Relaxed point defects in Al2Ge3Mg3P8 (P-4)

Each is one defect in a periodic cell, named by the atoms that it adds and removes. Nearby atoms may have rearranged, and its site needn't be the most stable one. Unless it was free, the lattice is the bulk crystal's, which may come from another functional.

Al in place of one Ge atom (Al17Ge23Mg24P64, charge -1), relaxed in r2SCAN:
128
Lattice="0 11.3453 -10.7579 11.3453 0 -10.7579 -11.3453 0 -10.7579" pbc="T T T"
P 1.455 10.078 -28.255
Ge 0.001 5.681 -26.895
Mg -2.829 8.528 -26.874
Mg 2.813 8.52 -26.912
Ge -5.665 11.343 -26.896
P 1.273 7.101 -25.539
P -1.269 9.885 -25.538
P 4.384 9.915 -25.548
Ge -0.002 2.837 -24.185
Mg -2.834 5.676 -24.173
Mg 2.834 5.674 -24.175
Ge -5.669 8.509 -24.19
Ge -0.033 8.502 -24.19
Ge 5.665 8.514 -24.199
Mg -2.807 11.315 -24.192
Mg 8.506 11.343 -24.166
P 1.356 4.148 -22.804
P -1.347 7.174 -22.786
P 4.322 7.196 -22.808
P -4.318 9.824 -22.807
P 1.343 9.816 -22.815
P 7.016 9.819 -22.808
Al -0.001 0 -21.501
Al -0.003 5.662 -21.509
Al -8.503 8.509 -21.511
Al -2.837 8.501 -21.516
Al 2.826 8.511 -21.522
Al 8.51 8.518 -21.508
Al -5.665 11.342 -21.525
P 1.528 1.342 -20.22
P -1.519 4.318 -20.224
P 4.15 4.326 -20.228
P -4.156 7.018 -20.221
P 1.525 7.014 -20.228
P 7.194 7.017 -20.229
P -7.176 10.002 -20.247
P -1.52 9.996 -20.23
P 4.148 9.992 -20.231
P 9.817 10.002 -20.219
Mg -5.679 8.511 -18.857
Mg 0.001 8.505 -18.865
Mg 5.675 8.511 -18.859
Ge -2.842 0.031 -18.841
Mg -0.026 2.807 -18.839
Ge -2.836 5.667 -18.84
Ge 2.832 5.668 -18.834
Mg -11.318 8.538 -18.839
Ge -8.504 11.315 -18.841
Ge -2.838 11.343 -18.845
P -1.455 1.268 -17.498
P 4.244 1.276 -17.495
P -4.236 4.392 -17.479
P 1.432 4.385 -17.487
P 7.102 4.396 -17.488
P 4.242 6.949 -17.489
P -7.108 6.952 -17.478
P -1.431 6.951 -17.488
P 9.913 6.961 -17.487
P -4.239 10.068 -17.483
P 1.433 10.067 -17.489
P 7.101 10.07 -17.495
Mg -2.813 2.825 -16.154
Al -0.001 0 -16.134
Ge 5.664 0.003 -16.137
Mg -8.509 2.84 -16.135
Mg 2.827 2.816 -16.116
Mg 8.505 2.836 -16.134
Ge -5.672 5.672 -16.144
Ge -0.002 5.665 -16.137
Ge 5.672 5.672 -16.133
Mg -2.837 8.504 -16.134
Mg 2.839 8.508 -16.134
P -4.385 1.429 -14.789
P 6.948 1.43 -14.786
P 1.268 1.459 -14.779
P -6.945 4.242 -14.788
P -1.272 4.244 -14.781
P 4.397 4.239 -14.795
P 10.071 4.238 -14.792
P -4.4 7.102 -14.787
P 1.275 7.106 -14.79
P 6.948 7.105 -14.794
P -1.275 9.912 -14.786
P 4.398 9.914 -14.787
Mg -8.506 0 -13.409
Mg 2.806 0.027 -13.434
Ge -5.666 2.831 -13.441
Ge 0.031 2.843 -13.432
Ge 5.666 2.835 -13.431
Mg -2.834 5.67 -13.416
Mg 2.833 5.666 -13.415
Ge 0.001 8.508 -13.426
P -1.346 1.528 -12.058
P 7.022 4.153 -12.053
P 4.322 7.19 -12.053
P -7.017 1.526 -12.05
P 4.316 1.52 -12.05
P 9.994 1.519 -12.046
P -4.324 4.15 -12.049
P 1.346 4.171 -12.028
P -1.356 7.197 -12.045
P 1.351 9.826 -12.045
Al -0.001 -0.001 -10.775
Al 5.663 0.001 -10.768
Al -8.511 2.826 -10.751
Al -2.828 2.834 -10.764
Al 2.836 2.843 -10.758
Al 8.502 2.835 -10.754
Al -5.674 5.672 -10.761
Al 0.001 5.681 -10.75
Al 5.672 5.671 -10.758
P 1.518 1.347 -9.473
P 7.175 1.341 -9.49
P -4.149 1.351 -9.474
P -1.526 4.33 -9.468
P 4.155 4.325 -9.462
P 1.518 7.025 -9.467
Ge 2.838 0.002 -8.087
Mg -5.675 2.833 -8.102
Mg -0.001 2.839 -8.106
Mg 5.681 2.833 -8.1
Ge -2.833 5.679 -8.076
Ge 2.836 5.679 -8.082
P -1.434 1.278 -6.731
P 4.239 1.278 -6.726
P 1.431 4.395 -6.731
Ge -0.001 0 -5.379
P 1.276 1.433 -4.028
